Relaxed structures: amorphous SiO2/HfO2 with an oxide layer of 75% Na and 25% B

Each slab has the added oxide between SiO2 below and HfO2 above. Learned potentials melted, quenched and relaxed it. DFT then relaxed only its middle, for up to 12 steps.

A slab (B2Hf24Na6O102Si24), relaxed in r2SCAN:
158
Lattice="10.5 0 0 0 10.5 0 0 0 28" pbc="T T F"
O 3.003 5.303 5.184
O 2.218 7.992 5.218
O 0.328 6.162 5.417
O 0.389 10.054 5.454
O 3.007 0.001 5.747
O 3.948 2.685 5.738
Si 1.937 6.441 5.722
O 8.006 0.011 5.875
O 9.13 8.247 5.943
Si 4.059 4.326 6.03
O 5.602 4.932 5.964
Si 1.809 9.397 5.98
O 8.254 5.712 6.182
Si 9.46 9.825 6.238
Si 9.542 6.713 6.295
Si 3.913 1.186 6.457
O 5.473 0.71 6.613
Si 6.841 5.403 6.962
Si 6.946 0.243 7.119
O 2.064 6.485 7.348
O 3.537 4.511 7.511
O 1.465 8.93 7.542
O 9.767 10.467 7.728
O 6.519 6.773 7.785
O 10.076 6.903 7.822
O 3.166 1.264 7.902
O 7.048 4.171 8.017
O 6.835 9.361 7.989
O 7.665 1.368 8.07
Si 1.074 7.456 8.183
Si 9.141 1.09 8.744
Si 6.793 7.977 8.844
O 10.055 2.446 8.98
Si 3.465 4.22 9.101
O 2.091 3.38 9.286
Si 3.183 0.537 9.383
O 4.916 3.577 9.431
O 3.449 9.413 9.432
Si 6.489 3.916 9.497
O 1.214 7.276 9.768
O 8.073 7.845 9.817
Si 0.574 3.329 9.881
O 5.525 7.956 9.885
O 0.022 4.864 9.996
O 9.167 0.314 10.101
O 4.505 1.148 10.111
O 3.383 5.386 10.235
O 1.824 0.717 10.257
O 6.813 5.293 10.3
O 7.199 2.798 10.43
Si 4.268 8.643 10.611
Si 0.471 6.218 10.758
O 6.947 0.184 11.004
Si 5.458 0.617 11.305
O 0.66 2.711 11.376
Si 8.423 7.782 11.403
O 9.82 7.011 11.517
O 3.413 7.608 11.539
Si 8.639 0.246 11.619
Si 1.085 1.155 11.667
Si 3.578 5.973 11.753
O 4.682 9.744 11.772
Si 6.659 5.501 11.892
O 1.459 5.835 11.974
Si 7.065 2.606 12.057
O 8.454 9.186 12.147
O 10.297 0.346 12.195
O 5.151 5.862 12.202
O 7.456 6.837 12.327
O 5.617 1.859 12.398
O 8.246 1.62 12.56
O 7.101 4.122 12.672
O 2.181 0.991 12.868
O 3.144 5.272 13.211
B 1.769 5.282 13.265
Na 2.956 9.212 13.383
Na 6.65 9.029 13.951
B 1.535 0.923 14.153
O 0.96 4.979 14.233
Na 9.443 0.795 14.544
O 1.111 2.076 14.697
O 1.331 10.187 14.657
Na 4.513 1.328 14.82
Na 9.899 7.149 14.799
O 4.571 9.247 14.818
Na 4.974 6.84 14.901
O 8.61 9.059 14.93
Hf 0.881 3.647 15.958
O 9.517 2.746 16.157
O 3.593 5.819 16.306
O 6.355 2.935 16.379
O 2.991 3.217 16.357
O 9.871 5.239 16.431
O 6.488 5.452 16.434
O 6.393 8.162 16.435
O 6.442 0.221 16.497
O 3.079 0.47 16.521
O 9.887 0.148 16.659
Hf 8.091 9.4 16.732
Hf 1.26 9.734 16.677
Hf 8.083 4.097 16.848
Hf 4.682 9.403 16.791
Hf 4.734 4.208 16.871
O 0.182 8.024 16.85
O 2.762 8.43 16.99
O 1.023 2.752 17.834
Hf 6.384 1.538 18.04
Hf 9.813 1.57 18.041
Hf 2.909 1.75 18.019
Hf 9.975 6.581 17.99
Hf 3.124 6.741 17.989
Hf 6.51 6.846 17.986
O 8.31 7.867 18.071
O 4.666 2.766 18.303
O 8.126 2.757 18.316
O 4.8 7.928 18.299
O 1.308 5.774 18.445
O 4.73 0.246 18.506
O 8.14 0.238 18.517
O 1.25 0.255 18.475
O 4.773 5.404 18.521
O 8.198 5.389 18.464
O 2.975 6.648 20.15
O 9.982 6.648 20.147
O 6.479 6.651 20.149
O 2.975 1.4 20.166
O 6.472 1.401 20.163
O 9.973 1.402 20.163
O 2.978 4.118 20.349
O 6.477 4.121 20.341
O 9.977 4.12 20.347
O 2.977 9.373 20.354
O 6.475 9.374 20.357
O 9.978 9.374 20.351
Hf 1.228 5.235 20.63
Hf 4.727 5.237 20.628
Hf 8.227 5.239 20.628
Hf 1.227 10.489 20.645
Hf 4.726 10.49 20.649
Hf 8.227 10.49 20.646
Hf 2.977 2.653 21.748
Hf 6.476 2.656 21.743
Hf 9.975 2.654 21.745
Hf 2.976 7.896 21.737
Hf 6.477 7.899 21.739
Hf 9.979 7.897 21.735
O 1.222 1.355 22.12
O 4.728 1.358 22.123
O 8.224 1.36 22.119
O 1.226 6.599 22.105
O 4.73 6.605 22.101
O 8.229 6.606 22.101
O 1.227 3.798 22.163
O 4.728 3.802 22.163
O 8.224 3.804 22.161
O 1.227 9.042 22.167
O 4.723 9.045 22.172
O 8.23 9.046 22.167

A slab (B2Hf24Na6O102Si24), relaxed in r2SCAN:
158
Lattice="10.5 0 0 0 10.5 0 0 0 28" pbc="T T F"
O 7.656 1.917 5.331
O 2.867 2.865 5.296
O 5.545 3.432 5.262
O 0.218 3.483 5.258
O 0.972 0.906 5.394
O 0.403 8.743 5.451
O 8.999 10.304 5.451
O 10.279 6.094 5.568
O 8.203 4.44 5.667
Si 1.363 2.436 5.785
Si 7.058 3.302 5.879
Si 9.795 4.607 6.018
O 2.228 7.192 5.981
Si 0.024 10.211 5.972
Si 4.264 2.882 6.142
Si 7.805 0.562 6.196
Si 0.621 7.326 6.191
O 6.435 10.212 6.192
O 4.045 9.175 6.441
O 4.459 1.349 6.671
Si 3.308 7.849 6.989
Si 5.028 10.358 6.974
O 4.31 6.599 7.279
O 1.403 2.57 7.406
O 4.238 3.925 7.399
O 6.815 3.069 7.45
O 10.083 4.404 7.63
O 0.079 10.281 7.61
O 8.265 0.832 7.741
O 2.075 5.135 7.811
O 0.199 7.421 7.776
Si 3.682 5.298 8.033
Si 1.043 3.939 8.206
O 2.537 8.238 8.378
O 5.268 10.115 8.553
Si 9.358 0.05 8.662
Si 7.064 3.48 9.009
Si 1.142 7.794 9.03
O 8.668 9.155 9.101
O 7.816 4.911 9.297
O 5.618 3.561 9.724
O 3.65 5.207 9.655
O 1.104 3.715 9.762
O 7.887 2.431 9.891
O 9.832 0.889 9.962
O 0.668 8.994 10.007
O 1.272 6.572 10.085
Si 5.188 9.841 10.165
O 5.827 6.108 10.414
Si 4.909 4.776 10.53
Si 8.107 8.751 10.549
Si 7.383 5.76 10.624
O 4.367 8.501 10.576
O 8.175 7.143 10.7
O 6.718 9.541 10.742
Si 9.002 1.928 10.925
O 4.453 0.542 10.961
Si 0.993 3.555 11.349
O 9.983 3.037 11.567
Si 1.641 6.487 11.65
Si 0.295 9.146 11.575
O 9.173 9.161 11.739
O 2.124 2.558 11.856
O 7.44 4.852 11.989
O 4.821 4.331 12.079
O 1.1 5.024 12.134
O 3.176 6.699 12.062
Si 4.26 7.973 12.137
Hf 2.917 0.765 12.224
O 8.373 1.185 12.192
O 1.067 10.389 12.189
O 0.822 7.76 12.392
O 6.446 2.437 12.753
Si 6.265 4.029 12.829
O 3.295 9.14 12.879
O 5.558 7.727 12.952
B 7.288 1.372 13.062
Na 7.321 8.867 13.52
O 7.148 0.541 14.076
O 3.333 1.131 14.064
Na 10.331 5.195 14.303
O 6.129 4.492 14.37
Hf 2.03 8.717 14.436
O 8.919 3.45 14.544
Na 9.518 1.257 14.579
O 0.905 10.192 14.961
O 1.531 6.899 15.114
Na 5.314 0.126 15.21
Na 3.929 3.821 15.223
O 1.493 2.792 15.661
Hf 7.63 4.185 15.678
Hf 2.345 0.976 15.83
O 3.28 9.385 15.827
O 8.862 5.751 16.249
O 4.086 1.811 16.635
B 0.579 3.314 16.559
O 3.712 5.773 16.864
Hf 1.862 6.276 16.937
O 10.075 2.488 16.976
O 7.09 2.634 16.981
O 0.834 4.563 17.081
O 8.715 9.369 17.341
O 5.493 9.45 17.259
O 6.668 5.126 17.39
O 1.75 0.109 17.661
O 1.66 8.058 17.799
Hf 3.552 9.331 17.91
Hf 8.432 5.999 18.147
Hf 5.335 2.09 18.193
Hf 8.596 2.183 18.309
Hf 5.157 5.879 18.333
Hf 0.014 9.33 18.258
Hf 7.028 9.32 18.437
O 6.882 7.287 18.586
O 6.986 0.87 18.723
Na 1.79 2.091 18.794
O 4.561 3.928 18.81
O 4.15 0.562 18.906
O 9.726 0.603 18.933
O 8.9 4.098 18.86
O 9.654 7.504 18.851
O 4.144 7.623 18.856
O 0.385 2.308 20.484
O 5.634 2.307 20.482
O 0.386 5.809 20.485
O 5.636 5.809 20.484
O 0.386 9.307 20.484
O 5.636 9.307 20.485
O 3.107 2.306 20.678
O 8.358 2.305 20.678
O 3.107 5.804 20.679
O 8.358 5.804 20.68
O 3.108 9.303 20.68
O 8.357 9.305 20.679
Hf 4.221 0.555 20.967
Hf 9.471 0.555 20.966
Hf 4.221 4.054 20.967
Hf 9.473 4.054 20.968
Hf 4.222 7.554 20.969
Hf 9.472 7.556 20.968
Hf 1.635 2.303 22.068
Hf 6.885 2.303 22.068
Hf 1.635 5.803 22.07
Hf 6.886 5.803 22.069
Hf 1.636 9.302 22.069
Hf 6.886 9.303 22.068
O 0.34 0.557 22.441
O 5.589 0.558 22.44
O 0.339 4.057 22.442
O 5.59 4.057 22.439
O 0.339 7.559 22.444
O 5.589 7.557 22.443
O 2.781 0.553 22.49
O 8.031 0.553 22.49
O 2.781 4.053 22.493
O 8.031 4.053 22.492
O 2.78 7.551 22.492
O 8.03 7.553 22.491

A slab (B2Hf24Na6O102Si24), relaxed in r2SCAN:
158
Lattice="10.5 0 0 0 10.5 0 0 0 28" pbc="T T F"
O 1.528 5.65 5.234
O 10.086 7.745 5.334
O 2.357 2.89 5.436
O 7.409 8.107 5.422
O 4.692 8.739 5.375
O 2.846 0.21 5.483
O 0.362 1.265 5.51
O 3.949 4.829 5.859
Si 0.961 7.053 5.916
O 2.122 8.178 5.854
O 8.904 10.155 5.903
Si 1.901 1.433 5.998
Si 2.369 4.428 5.989
O 8.444 2.309 6.135
O 6.804 4.389 6.148
Si 8.849 8.543 6.055
Si 3.306 9.261 6.082
Si 5.981 8.136 6.186
Si 9.491 1.085 6.355
Si 5.364 5.053 6.629
O 5.612 6.641 6.669
Si 8.04 3.655 6.958
O 9.398 4.539 7.21
O 1.598 4.3 7.445
O 0.579 6.617 7.433
O 6.166 9.104 7.493
O 1.927 1.31 7.63
O 8.875 8.168 7.629
O 3.611 9.394 7.681
O 9.86 1.13 7.942
Si 0.256 5.11 7.948
O 5.057 4.369 8.06
O 7.438 3.297 8.436
Si 4.966 9.235 8.572
Si 0.757 1.27 8.747
O 5.138 0.198 9.186
Si 6.062 3.889 9.189
Si 8.919 8.344 9.237
O 5.175 7.935 9.536
O 0.879 2.621 9.597
O 0.147 5.011 9.559
O 10.462 8.403 9.704
O 1.099 0.155 9.897
O 6.302 5.315 9.945
O 8.413 6.964 9.922
O 8.145 9.633 9.858
O 5.453 2.736 10.093
Na 8.783 3.533 10.386
Si 5.09 1.164 10.486
Si 1.001 3.95 10.511
Si 5.62 6.708 10.507
O 2.545 4.444 10.664
Si 0.852 9.272 10.7
O 2.197 8.438 11.008
Si 7.991 0.231 11.099
O 8.97 1.451 11.072
O 4.245 6.294 11.185
O 6.441 0.68 11.284
O 3.831 0.95 11.366
Si 8.167 6.578 11.505
O 6.631 7.179 11.693
Na 1.822 1.549 11.915
O 0.424 3.681 11.946
Si 3.16 5.341 11.856
O 8.311 5.084 11.974
B 2.582 7.789 12.145
O 0.199 9.53 12.203
O 2.123 6.488 12.432
O 9.165 7.44 12.502
O 8.123 9.877 12.52
Na 9.201 2.681 13.009
O 3.837 4.501 13.038
O 3.426 8.438 12.998
Si 9.36 8.977 13.019
Na 5.298 10.341 12.975
Na 10.321 5.373 13.346
O 4.315 2.261 13.671
B 4.54 3.622 13.816
Na 7.175 5.193 14.034
O 3.132 0.098 14.415
Si 3.436 8.975 14.529
O 9.367 8.984 14.632
O 5.4 4.024 14.767
O 8.964 4.05 14.787
Si 3.408 1.629 14.855
O 2.108 2.562 15.019
O 4.981 8.808 15.022
O 2.274 8.251 15.351
O 4.225 1.786 16.271
O 7.257 2.491 16.636
Hf 8.882 3.792 16.626
O 0.369 5.046 16.596
O 7.026 5.034 16.648
Hf 8.967 9.224 16.594
O 7.194 10.326 16.583
O 10.484 2.517 16.744
Hf 1.745 3.537 16.736
O 0.229 10.34 16.68
Hf 5.524 3.543 16.792
O 3.609 4.568 16.786
Hf 5.637 9 16.924
Hf 1.689 8.945 17.125
O 3.649 9.758 17.074
O 7.5 7.853 17.155
O 10.313 7.861 17.337
O 5.133 7.249 17.839
O 2.081 2.105 18.127
Hf 3.758 0.911 18.232
Hf 7.247 1.147 18.233
Hf 0.316 6.152 18.224
Hf 7.016 6.211 18.192
O 2.149 7.268 18.153
Hf 0.097 1.146 18.258
Hf 3.652 5.921 18.261
O 5.399 2.175 18.41
O 8.917 5.282 18.523
O 8.888 2.249 18.617
O 8.934 10.171 18.598
O 1.875 4.793 18.73
O 5.448 4.847 18.695
O 5.553 10.115 18.695
O 1.842 10.175 18.78
O 0.177 0.804 20.358
O 3.678 0.803 20.36
O 7.18 0.806 20.36
O 0.18 6.053 20.358
O 3.679 6.053 20.355
O 7.179 6.055 20.357
O 0.183 3.527 20.554
O 3.681 3.526 20.555
O 7.181 3.528 20.553
O 0.185 8.778 20.556
O 3.681 8.777 20.556
O 7.181 8.779 20.554
Hf 1.932 4.641 20.842
Hf 5.431 4.642 20.841
Hf 8.932 4.642 20.84
Hf 1.934 9.892 20.845
Hf 5.431 9.892 20.845
Hf 8.933 9.892 20.843
Hf 0.182 2.055 21.943
Hf 3.681 2.056 21.945
Hf 7.182 2.056 21.943
Hf 0.182 7.305 21.942
Hf 3.681 7.304 21.942
Hf 7.18 7.306 21.942
O 1.929 0.764 22.315
O 5.431 0.763 22.315
O 8.932 0.76 22.315
O 1.933 6.013 22.312
O 5.43 6.012 22.312
O 8.93 6.01 22.312
O 1.932 3.205 22.372
O 5.432 3.204 22.369
O 8.932 3.201 22.366
O 8.932 8.45 22.366
O 1.932 8.454 22.374
O 5.431 8.453 22.37

A slab (B2Hf24Na6O102Si24), relaxed in r2SCAN:
158
Lattice="10.5 0 0 0 10.5 0 0 0 28" pbc="T T F"
O 2.196 9.582 5.08
O 3.457 1.497 5.219
O 4.907 9.695 5.238
O 2.229 6.995 5.365
O 3.56 4.339 5.462
O 10.252 8.343 5.595
Si 3.481 10.419 5.65
Si 1.383 8.343 5.799
O 7.583 8.795 5.85
Si 3.714 2.834 6.149
Si 2.72 5.62 6.129
Si 6.082 9.27 6.315
O 9.355 0.16 6.435
O 10.402 2.577 6.36
O 1.267 4.969 6.449
Si 9.071 9.065 6.506
O 5.261 2.635 6.669
O 6.335 0.138 7.13
Si 0.986 3.529 7.124
Si 9.438 1.567 7.216
O 2.467 2.821 7.246
O 5.471 8.047 7.179
O 3.37 10.364 7.291
O 7.912 2.169 7.369
O 3.667 6.087 7.375
O 1.453 8.596 7.405
Si 6.341 1.71 7.485
O 9.073 8.654 8.095
Si 4.519 7.212 8.188
Si 2.511 9.425 8.308
O 0.241 3.894 8.497
O 10.253 1.353 8.61
O 9.43 6.233 8.835
O 3.45 8.221 8.899
O 6.056 2.228 9.002
O 8.062 4.142 9.206
Si 9.604 4.696 9.394
Si 9.175 7.701 9.361
O 5.413 6.813 9.511
O 1.776 10.206 9.484
Si 0.707 0.896 9.821
Si 7.175 2.992 9.916
O 1.689 2.11 10.203
O 10.379 8.28 10.217
O 8.205 1.83 10.335
O 7.86 7.547 10.269
O 6.046 9.316 10.52
Si 6.309 7.688 10.602
O 9.869 4.459 10.996
O 10.272 0.495 11.082
O 1.47 6.3 11.079
O 6.393 3.559 11.236
O 3.8 3.304 11.293
Si 0.64 7.55 11.449
O 5.459 1.15 11.543
Si 8.937 1.23 11.629
Si 2.415 2.47 11.6
Na 3.477 5.756 11.589
Na 3.334 9.532 11.66
Si 6.268 10.287 11.838
Si 5.189 2.719 11.969
O 6.084 7.215 12.143
O 7.814 0.205 12.253
O 1.424 8.784 12.271
O 1.394 3.408 12.405
Si 10.325 3.823 12.447
O 2.848 1.186 12.456
O 9.354 2.456 12.623
O 9.993 7.53 12.712
O 3.859 7.587 12.984
O 5.496 9.451 12.984
B 5.227 7.934 13.153
O 5.091 2.81 13.557
Na 8.066 6.706 13.58
Si 0.466 8.568 13.581
O 10.203 4.726 13.761
O 10.301 9.93 14.09
Hf 3.63 0.997 14.349
Na 7.251 1.958 14.504
O 5.517 7.686 14.574
O 2.911 9.718 14.576
O 1.121 7.69 14.766
Hf 3.258 7.745 14.947
O 7.889 9.631 15.027
O 5.404 0.632 15.167
Na 4.117 4.229 15.15
O 2.578 5.794 15.218
Hf 0.585 5.612 15.418
Si 9.355 10.178 15.384
O 2.693 2.258 15.498
O 9.244 6.544 15.51
O 9.235 1.267 15.627
Hf 6.045 9.322 15.779
O 4.127 8.578 16.676
O 10.031 9.369 16.689
O 0.265 3.865 16.832
O 7.594 3.25 17.067
Na 5.534 1.986 17.201
Hf 9.188 7.424 17.218
O 7.335 8.265 17.175
Hf 9.314 2.252 17.365
O 3.96 3.785 17.403
O 0.599 6.431 17.427
Hf 2.368 2.463 17.473
O 5.942 10.44 17.554
O 0.682 1.294 17.862
O 5.665 5.402 17.933
O 3.471 0.961 18.025
B 4.925 4.28 18.204
Hf 3.91 9.584 18.424
O 8.73 0.639 18.457
O 8.788 5.907 18.485
Hf 7.34 4.531 18.617
Hf 0.196 10.043 18.644
Hf 0.25 4.867 18.675
Hf 7.29 9.621 18.7
O 1.965 9.063 18.942
O 5.581 3.402 19.12
O 9.21 3.453 19.131
O 1.793 3.626 19.08
O 9.188 8.639 19.107
O 5.529 8.682 19.249
O 0.285 4.704 20.794
O 3.784 4.703 20.796
O 7.286 4.705 20.795
O 0.284 9.953 20.777
O 3.781 9.951 20.776
O 7.283 9.952 20.778
O 0.286 2.181 20.985
O 3.789 2.179 20.985
O 7.288 2.181 20.987
O 0.285 7.426 20.977
O 3.786 7.427 20.979
O 7.285 7.426 20.978
Hf 2.038 3.295 21.281
Hf 5.537 3.295 21.282
Hf 9.036 3.297 21.281
Hf 2.035 8.544 21.261
Hf 5.536 8.543 21.261
Hf 9.036 8.542 21.261
Hf 0.286 0.706 22.364
Hf 3.787 0.705 22.364
Hf 7.287 0.706 22.366
Hf 0.285 5.962 22.374
Hf 3.785 5.963 22.375
Hf 7.285 5.963 22.375
O 2.034 4.671 22.75
O 5.535 4.671 22.749
O 2.037 9.918 22.729
O 5.534 9.918 22.728
O 9.038 9.916 22.729
O 2.037 1.856 22.801
O 5.539 1.856 22.803
O 9.037 1.855 22.803
O 9.034 4.671 22.75
O 2.034 7.112 22.794
O 5.535 7.113 22.796
O 9.035 7.112 22.796

A slab (B2Hf24Na6O102Si24), relaxed in r2SCAN:
158
Lattice="10.5 0 0 0 10.5 0 0 0 28" pbc="T T F"
O 2.8 1.732 5.027
O 3.78 4.45 5.12
O 2.109 9.531 5.259
O 5.702 6.305 5.375
O 2.849 6.98 5.452
Si 3.501 2.99 5.809
Si 4.111 5.93 5.771
O 8.087 7.658 5.845
Si 2.239 0.499 5.957
Si 1.842 8.138 6.101
O 8.111 5.045 6.248
Si 7.133 6.383 6.247
O 0.204 7.961 6.157
O 4.866 2.257 6.299
O 0.777 1.049 6.384
O 9.102 10.183 6.362
Si 9.228 8.556 6.615
O 8.94 2.442 6.672
Si 9.775 1.052 6.972
O 2.535 3.349 7.074
O 3.264 0.193 7.239
Si 8.142 3.76 7.273
O 4.159 5.885 7.395
O 6.579 3.515 7.551
O 2.259 8.384 7.67
Si 5.511 2.351 7.773
O 6.653 6.576 7.789
O 4.837 8.443 7.803
Si 3.508 9.333 8.133
Si 5.133 6.892 8.238
O 8.918 8.432 8.205
O 6.283 1.079 8.419
O 9.939 0.973 8.591
Si 2.794 3.078 8.643
O 4.367 2.756 8.842
O 8.663 4.085 8.784
O 1.902 1.858 9.144
O 2.406 4.438 9.438
Si 0.517 1.28 9.736
O 3.627 9.699 9.668
O 4.872 6.617 9.778
Si 8.623 8.608 9.803
Si 6.921 0.839 9.921
O 8.032 10.162 9.99
Si 7.861 3.84 10.209
O 6.342 4.463 10.279
O 7.579 2.24 10.407
O 7.413 7.787 10.493
O 9.983 8.052 10.536
O 0.927 10.433 10.512
O 10.437 2.365 10.789
O 5.581 0.58 10.859
Si 5.394 5.604 10.922
Si 2.43 4.93 10.98
O 1.658 6.359 11.127
Si 4.414 9.925 11.066
O 8.678 4.551 11.388
O 4.003 4.951 11.488
O 5.165 8.653 11.621
Si 0.457 7.398 11.681
Na 4.631 2.493 11.813
O 1.97 3.632 11.857
Si 6.609 7.927 11.952
Si 1.568 10.27 12.006
O 3.195 10.408 12.013
O 6.118 6.349 12.138
Si 0.706 2.652 12.203
O 1.128 8.732 12.407
O 10.118 6.371 12.623
O 1.062 1.156 12.78
Si 9.332 4.946 12.831
O 10.331 3.64 13.139
O 7.344 8.497 13.194
O 3.89 2.282 13.836
Na 4.163 4.516 13.853
O 8.394 5.024 14.102
O 6.058 3.133 14.193
B 5.043 2.124 14.483
Na 6.951 6.837 14.771
Na 7.044 9.99 14.978
O 4.902 6.005 15.267
O 5.442 1.137 15.354
Hf 7.543 3.582 15.427
Na 0.375 3.723 15.398
O 8.919 2.225 15.471
O 2.47 6.257 15.473
B 3.744 5.909 15.9
O 7.628 5.064 16.922
O 7.556 7.852 16.93
O 6.932 2.672 17.104
O 0.273 0.052 17.199
O 7.318 0.123 17.183
O 0.451 2.517 17.206
O 3.661 2.572 17.178
O 0.111 5.174 17.157
O 0.109 7.726 17.163
O 3.659 5.448 17.255
Na 5.75 6.451 17.337
O 3.671 10.498 17.288
Hf 5.383 1.298 17.439
Hf 9.093 1.313 17.382
Hf 1.712 6.437 17.393
Hf 8.965 6.615 17.62
Hf 2.048 1.339 17.709
O 2.2 8.057 18.499
O 5.443 8.137 18.593
Hf 7.24 9.145 18.607
Hf 7.152 3.947 18.748
Hf 3.811 3.953 18.744
Hf 0.215 9.182 18.688
O 8.949 2.759 18.777
Hf 0.236 3.859 18.767
Hf 3.843 9.204 18.806
O 5.426 2.722 18.99
O 9.055 0.033 19.126
O 2.037 2.771 19.129
O 1.882 5.312 19.132
O 8.96 8.012 19.081
O 1.925 0.019 19.245
O 5.533 0.082 19.167
O 5.557 5.208 19.19
O 8.941 5.276 19.214
O 0.239 4.129 20.855
O 3.74 4.128 20.852
O 7.24 4.127 20.854
O 0.238 9.379 20.852
O 3.74 9.377 20.852
O 7.239 9.377 20.853
O 0.239 1.405 21.049
O 3.74 1.404 21.048
O 7.24 1.405 21.05
O 0.241 6.656 21.046
O 3.74 6.655 21.05
O 7.241 6.654 21.049
Hf 1.989 0.292 21.334
Hf 5.49 0.292 21.337
Hf 8.989 0.293 21.337
Hf 1.989 5.543 21.337
Hf 5.49 5.542 21.337
Hf 8.99 5.542 21.337
Hf 0.24 2.878 22.438
Hf 3.74 2.878 22.435
Hf 7.24 2.879 22.438
Hf 0.24 8.127 22.435
Hf 3.74 8.128 22.437
Hf 7.241 8.127 22.436
O 1.993 4.173 22.809
O 5.486 4.173 22.81
O 8.987 4.174 22.812
O 1.988 9.423 22.808
O 5.489 9.422 22.81
O 8.989 9.422 22.81
O 1.989 1.731 22.86
O 5.49 1.732 22.861
O 8.99 1.734 22.862
O 1.989 6.982 22.862
O 5.491 6.982 22.862
O 8.992 6.981 22.862

A slab (B2Hf24Na6O102Si24), relaxed in r2SCAN:
158
Lattice="10.5 0 0 0 10.5 0 0 0 29" pbc="T T F"
O 2.996 5.014 5.471
O 5.246 6.572 5.811
O 5.366 3.873 5.872
Si 4.455 5.193 6.174
O 0.257 4.085 6.435
O 7.318 8.254 6.406
Si 1.819 4.564 6.538
O 7.016 1.911 6.611
O 10.146 8.079 6.76
Si 5.887 7.631 6.896
O 3.101 0.407 6.992
Si 5.922 2.995 7.132
O 2.465 3.141 7.06
O 4.772 8.794 7.149
O 1.563 6.036 7.202
Si 8.675 8.676 7.244
O 8.685 10.321 7.293
Si 8.118 1.306 7.644
Si 0.922 7.451 7.641
O 2.119 8.527 7.578
Si 3.167 1.871 7.74
Si 3.418 9.474 7.725
O 9.255 2.443 7.755
O 4.248 5.209 7.832
O 4.739 2.2 7.888
Si 10.026 3.853 7.889
O 6.521 4.073 8.223
O 9.201 5.213 8.289
O 6.17 6.789 8.27
Si 5.619 5.339 8.742
O 8.483 7.932 8.67
O 0.644 3.569 9.043
O 7.323 1.287 9.059
O 0.328 7.123 9.134
O 2.486 1.594 9.195
Si 9.276 6.598 9.188
O 3.622 9.763 9.328
Si 2.874 0.383 10.237
O 5.374 2.612 10.258
O 5.226 5.134 10.309
Si 6.838 1.963 10.414
O 2.939 3.909 10.449
Si 1.335 3.655 10.494
O 8.625 6.38 10.662
O 1.435 10.339 10.767
Si 4.485 3.785 10.931
O 7.865 3.093 11.021
O 9.362 0.59 11.205
O 0.62 4.891 11.234
O 0.977 2.337 11.403
O 6.683 0.79 11.513
Si 0.447 0.84 11.572
O 3.684 0.831 11.557
O 9.253 8.616 11.985
Si 8.727 7.1 12.122
O 4.424 3.218 12.491
Si 9.2 10.103 12.543
Si 8.031 3.526 12.572
Si 0.213 4.958 12.826
O 9.887 6.354 12.938
Si 3.968 1.655 12.961
O 7.061 4.723 12.98
O 4.776 6.182 12.979
O 7.353 7.203 12.993
O 0.172 0.186 13.092
Si 6.797 0.916 13.114
O 9.544 3.799 13.071
Na 2.639 6.886 13.094
O 7.524 2.308 13.545
Si 6.237 6.067 13.524
O 7.903 10.275 13.52
O 5.291 0.909 13.677
O 1.507 4.83 13.697
O 2.805 1.707 14.005
Na 3.685 4.643 14.229
Na 1.635 10.432 14.933
O 1.865 7.9 15.029
Na 1.647 3.188 15.176
O 6.327 5.964 15.164
Na 8.234 7.803 15.187
Na 7.672 4.041 15.333
O 10.29 9.043 15.527
O 10.291 6.581 15.565
B 0.505 7.808 15.678
O 3.623 6.46 15.76
B 2.918 7.591 15.873
O 3.242 8.476 16.916
O 6.232 4.007 17.027
Hf 5.181 5.836 16.987
O 0.897 0.914 17.094
O 3.729 4.106 17.097
O 0.917 4.191 17.148
O 6.134 0.765 17.17
O 8.919 4.199 17.197
O 5.868 7.865 17.19
O 3.643 0.838 17.27
O 8.911 0.86 17.26
O 0.838 7.772 17.258
O 8.762 7.829 17.375
Hf 10.171 5.965 17.49
Hf 10.112 9.613 17.505
Hf 4.956 2.466 17.645
Hf 4.932 9.633 17.617
Hf 10.218 2.531 17.703
Hf 2.244 0.809 18.727
Hf 7.531 0.763 18.747
Hf 7.535 4.248 18.726
Hf 2.367 4.351 18.656
O 6.384 5.931 18.699
Hf 2.274 7.8 18.744
Hf 7.389 7.752 18.753
O 1.146 6.015 18.945
O 3.668 6.147 18.9
O 1.126 9.594 18.925
O 6.362 9.556 19.048
O 6.388 2.512 19.068
O 1.167 2.559 19.071
O 8.917 2.546 19.231
O 3.677 2.579 19.214
O 8.872 5.967 19.182
O 3.668 9.514 19.211
O 8.882 9.608 19.205
O 7.771 7.8 20.848
O 2.507 0.811 20.863
O 7.758 0.811 20.852
O 2.508 4.29 20.861
O 7.759 4.289 20.853
O 2.521 7.8 20.858
O 5.047 7.799 21.045
O 10.299 7.798 21.049
O 5.036 0.802 21.057
O 10.288 0.802 21.058
O 5.037 4.295 21.057
O 10.288 4.295 21.059
Hf 3.92 2.549 21.348
Hf 9.171 2.548 21.342
Hf 3.932 6.048 21.339
Hf 9.184 6.046 21.335
Hf 3.931 9.549 21.341
Hf 9.184 9.549 21.333
Hf 1.262 0.799 22.449
Hf 6.515 0.8 22.441
Hf 1.263 4.295 22.448
Hf 6.515 4.295 22.441
Hf 1.27 7.797 22.442
Hf 6.521 7.798 22.433
O 7.808 2.55 22.821
O 2.558 2.55 22.83
O 2.566 6.047 22.812
O 7.816 6.047 22.803
O 2.565 9.551 22.813
O 7.817 9.551 22.802
O 0.114 2.548 22.871
O 5.367 2.55 22.87
O 0.125 6.051 22.866
O 5.376 6.053 22.862
O 0.124 9.545 22.864
O 5.377 9.546 22.863
